Relaxed crystal structures

K3LiCr2O8 (P-3m1), relaxed in r2SCAN:
{"group": "P-3m1", "cell": {"a": 5.669, "c": 7.37}, "sites": [["K", "1a", 0, 0, 0], ["K", "2d", "1/3", "2/3", 0.3365], ["Li", "1b", 0, 0, 0.5], ["Cr", "2d", "1/3", "2/3", 0.764], ["O", "2d", "1/3", "2/3", 0.9839], ["O", "6i", 0.1762, 0.8238, 0.685]]}

K2MoO4 (P-3m1), relaxed in r2SCAN:
{"group": "P-3m1", "cell": {"a": 6.212, "c": 7.887}, "sites": [["K", "1a", 0, 0, 0], ["K", "2d", "1/3", "2/3", 0.3409], ["K", "1b", 0, 0, 0.5], ["Mo", "2d", "1/3", "2/3", 0.8015], ["O", "2d", "1/3", "2/3", 0.024], ["O", "6i", 0.1798, 0.8202, 0.72]]}

K3AlNb2O8 (P-3m1), relaxed in r2SCAN:
{"group": "P-3m1", "cell": {"a": 5.723, "c": 7.419}, "sites": [["K", "1a", 0, 0, 0], ["K", "2d", "1/3", "2/3", 0.3248], ["Al", "1b", 0, 0, 0.5], ["Nb", "2d", "1/3", "2/3", 0.7461], ["O", "2d", "1/3", "2/3", 0.9875], ["O", "6i", 0.1579, 0.8421, 0.6535]]}

K2WO4 (P-3m1), relaxed in r2SCAN:
{"group": "P-3m1", "cell": {"a": 6.233, "c": 7.898}, "sites": [["K", "1a", 0, 0, 0], ["K", "2d", "1/3", "2/3", 0.3418], ["K", "1b", 0, 0, 0.5], ["W", "2d", "1/3", "2/3", 0.8023], ["O", "2d", "1/3", "2/3", 0.0264], ["O", "6i", 0.1795, 0.8205, 0.7202]]}
